Relaxed surfaces of Ta3Ni11Te2 (I4/mmm)

Miller indices refer to the conventional cell with roughly a = 3.6 Å, c = 35.5 Å. A slab's termination, or an adsorbate's site, needn't be the most stable one. Unless it was free, the lattice is the bulk crystal's, which may come from another functional.

A (001) slab (11 Ni, 3 Ta and 2 Te atoms), relaxed in RPBE:
16
Lattice="3.6303 0 0 0 3.6303 0 0 0 29.7357" pbc="T T F"
Te 0 0 7.375
Ni 1.815 0 9.182
Ni 0 1.815 9.182
Ni 0 0 10.994
Ta 1.815 1.815 11.081
Ni 1.815 0 12.95
Ni 0 1.815 12.95
Ta 0 0 14.868
Ni 1.815 1.815 14.868
Ni 1.815 0 16.785
Ni 0 1.815 16.785
Ni 0 0 18.741
Ta 1.815 1.815 18.654
Ni 1.815 0 20.553
Ni 0 1.815 20.553
Te 0 0 22.361

A (001) slab with H added as an adsorbate (1 H, 22 Ni, 6 Ta and 4 Te atoms), relaxed in RPBE with the first 26 atoms held:
33
Lattice="3.6303 3.6303 0 -3.6303 3.6303 0 0 0 29.7357" pbc="T T F"
Te 0 0 6.125
Te 0 3.63 6.125
Ni 0 1.815 7.932
Ni -1.815 3.63 7.932
Ni 1.815 3.63 7.932
Ni 0 5.445 7.932
Ni 0 0 9.744
Ni 0 3.63 9.744
Ta -1.815 1.815 9.831
Ta 1.815 1.815 9.831
Ni 0 1.815 11.7
Ni -1.815 3.63 11.7
Ni 1.815 3.63 11.7
Ni 0 5.445 11.7
Ta 0 0 13.618
Ni -1.815 1.815 13.618
Ni 1.815 1.815 13.618
Ta 0 3.63 13.618
Ni 0 1.815 15.535
Ni -1.815 3.63 15.535
Ni 1.815 3.63 15.535
Ni 0 5.445 15.535
Ta -1.815 1.815 17.404
Ta 1.815 1.815 17.404
Ni 0 0 17.491
Ni 0 3.63 17.491
Ni 0.009 1.815 19.348
Ni -1.815 3.64 19.348
Ni 1.815 3.621 19.348
Ni -0.009 5.445 19.348
H -1.815 1.815 19.5
Te 0 0 21.202
Te 0 3.63 21.202

A (001) slab with S added as an adsorbate (22 Ni, 1 S, 6 Ta and 4 Te atoms), relaxed in RPBE with the first 26 atoms held:
33
Lattice="3.6303 3.6303 0 -3.6303 3.6303 0 0 0 29.7357" pbc="T T F"
Te 0 0 6.125
Te 0 3.63 6.125
Ni 0 1.815 7.932
Ni -1.815 3.63 7.932
Ni 1.815 3.63 7.932
Ni 0 5.445 7.932
Ni 0 0 9.744
Ni 0 3.63 9.744
Ta -1.815 1.815 9.831
Ta 1.815 1.815 9.831
Ni 0 1.815 11.7
Ni -1.815 3.63 11.7
Ni 1.815 3.63 11.7
Ni 0 5.445 11.7
Ta 0 0 13.618
Ni -1.815 1.815 13.618
Ni 1.815 1.815 13.618
Ta 0 3.63 13.618
Ni 0 1.815 15.535
Ni -1.815 3.63 15.535
Ni 1.815 3.63 15.535
Ni 0 5.445 15.535
Ta -1.815 1.815 17.404
Ta 1.815 1.815 17.404
Ni 0 0 17.491
Ni 0 3.63 17.491
Ni 0 1.815 19.223
Ni -1.815 3.63 19.34
Ni 1.815 3.63 19.34
Ni 0 5.445 19.319
Te 0 3.659 21.173
Te 0 7.232 21.173
S 0 5.445 23.024

A (001) slab with S added as an adsorbate (22 Ni, 1 S, 6 Ta and 4 Te atoms), relaxed in RPBE with the first 26 atoms held:
33
Lattice="3.6303 3.6303 0 -3.6303 3.6303 0 0 0 29.7357" pbc="T T F"
Te 0 0 6.125
Te 0 3.63 6.125
Ni 0 1.815 7.932
Ni -1.815 3.63 7.932
Ni 1.815 3.63 7.932
Ni 0 5.445 7.932
Ni 0 0 9.744
Ni 0 3.63 9.744
Ta -1.815 1.815 9.831
Ta 1.815 1.815 9.831
Ni 0 1.815 11.7
Ni -1.815 3.63 11.7
Ni 1.815 3.63 11.7
Ni 0 5.445 11.7
Ta 0 0 13.618
Ni -1.815 1.815 13.618
Ni 1.815 1.815 13.618
Ta 0 3.63 13.618
Ni 0 1.815 15.535
Ni -1.815 3.63 15.535
Ni 1.815 3.63 15.535
Ni 0 5.445 15.535
Ta -1.815 1.815 17.404
Ta 1.815 1.815 17.404
Ni 0 0 17.491
Ni 0 3.63 17.491
Ni 0.001 1.817 19.314
Ni -1.812 3.629 19.315
Ni 1.814 3.63 19.314
Ni 0.001 5.442 19.315
Te -3.627 3.627 21.146
Te 0 3.63 21.103
S -3.613 3.613 23.44
